Relaxed structures: P4/nmm PaAs2(001) on Pm-3m ScF3(110)

3 cells of PaAs2(001) on 2 of ScF3(110), with [100] along [001]; the film is strained by +0.9% and −4.9% in the plane and +2.0% along its normal. The learned potential PET-MAD placed the film on the substrate, for up to three pairs of terminations. DFT then relaxed up to 6 Å on each side of the interface, with the rest of the substrate held and the rest of the film rigid, and the same atoms of each slab alone.

The interface (24 As, 42 F, 12 Pa and 14 Sc atoms), relaxed in r2SCAN+rVV10:
92
Lattice="4.0316 0 0 0 11.403 0 0 0 50.4" pbc="T T F"
F 0 0.717 7.228
F 0 6.419 7.228
Sc 0.005 0.013 8.916
F 2.02 5.467 8.946
Sc 0.005 5.714 8.916
F 2.02 11.169 8.946
F 4.031 4.084 10.147
F 4.031 9.786 10.147
F 0.001 1.382 10.321
F 0.001 7.084 10.321
Sc 0.003 2.854 11.707
F 2.018 2.85 11.733
Sc 0.003 8.555 11.707
F 2.018 8.552 11.733
F 0 1.425 13.124
F 0 4.276 13.124
F 0 7.127 13.124
F 0 9.978 13.124
Sc 0 0 14.549
F 2.016 0 14.549
Sc 0 5.702 14.549
F 2.016 5.702 14.549
F 0 1.425 15.974
F 0 4.276 15.974
F 0 7.127 15.974
F 0 9.978 15.974
Sc 0 2.851 17.4
F 2.016 2.851 17.4
Sc 0 8.552 17.4
F 2.016 8.552 17.4
F 0 1.425 18.825
F 0 4.276 18.825
F 0 7.127 18.825
F 0 9.978 18.825
Sc 0 0 20.251
F 2.016 0 20.251
Sc 0 5.702 20.251
F 2.016 5.702 20.251
F 0 1.425 21.676
F 0 4.276 21.676
F 0 7.127 21.676
F 0 9.978 21.676
F 1.992 8.554 23.047
Sc 0.031 2.851 23.099
F 2.047 2.851 23.091
Sc 4.008 8.552 23.083
F 0.065 1.437 24.536
F 0.067 4.261 24.539
F 3.983 7.227 24.578
F 3.982 9.868 24.587
F 1.999 5.918 25.566
F 1.998 11.189 25.562
Sc 0.014 5.732 25.881
Sc 0.014 11.37 25.88
F 3.2 1.226 27.183
F 3.2 4.471 27.183
As 0.952 10.398 28.55
As 0.951 6.702 28.551
As 1.034 2.849 28.912
Pa 3.021 0.96 29.438
Pa 3.022 4.737 29.438
Pa 2.971 8.55 29.509
As 0.966 8.55 31.742
As 0.987 0.933 31.763
As 3.006 2.849 31.806
As 0.987 4.763 31.763
As 2.99 6.634 31.784
As 2.991 10.466 31.784
Pa 0.981 2.848 34.084
Pa 0.981 6.649 34.084
Pa 0.981 10.45 34.084
As 2.996 0.949 34.815
As 2.996 4.75 34.815
As 2.996 8.551 34.815
As 0.98 2.85 37.045
As 0.98 6.651 37.045
As 0.98 10.452 37.045
Pa 2.996 0.948 37.776
Pa 2.996 4.749 37.776
Pa 2.996 8.55 37.776
As 0.98 0.945 40.068
As 2.985 2.84 40.086
As 0.98 4.745 40.068
As 2.985 6.641 40.086
As 0.98 8.546 40.068
As 2.985 10.442 40.086
Pa 0.977 2.851 42.368
Pa 0.977 6.652 42.368
Pa 0.977 10.453 42.368
As 2.991 0.95 43.157
As 2.991 4.751 43.157
As 2.991 8.552 43.157

The strained slab of P4/nmm PaAs2(001) alone (24 As and 12 Pa atoms), relaxed in r2SCAN+rVV10:
36
Lattice="4.0316 0 0 0 11.403 0 0 0 28" pbc="T T F"
As 0.992 2.85 6.757
As 0.992 6.652 6.757
As 0.992 10.453 6.756
Pa 3.007 0.949 7.576
Pa 3.007 4.75 7.576
Pa 3.008 8.551 7.576
As 0.996 0.954 9.821
As 0.995 4.755 9.821
As 0.998 8.556 9.822
As 3.006 2.854 9.864
As 3.007 6.655 9.864
As 3.007 10.456 9.864
Pa 0.993 2.85 12.152
Pa 0.993 6.652 12.152
Pa 0.993 10.453 12.152
As 3.009 0.951 12.883
As 3.009 4.752 12.883
As 3.009 8.553 12.883
As 0.993 2.852 15.114
As 0.993 6.653 15.114
As 0.993 10.454 15.114
Pa 3.009 0.951 15.844
Pa 3.009 4.752 15.844
Pa 3.009 8.553 15.844
As 0.993 0.947 18.137
As 0.993 4.748 18.137
As 0.993 8.549 18.137
As 2.998 2.843 18.154
As 2.998 6.644 18.154
As 2.998 10.445 18.154
Pa 0.99 2.854 20.436
Pa 0.99 6.655 20.436
Pa 0.99 10.456 20.436
As 3.003 0.952 21.225
As 3.003 4.753 21.225
As 3.003 8.554 21.225
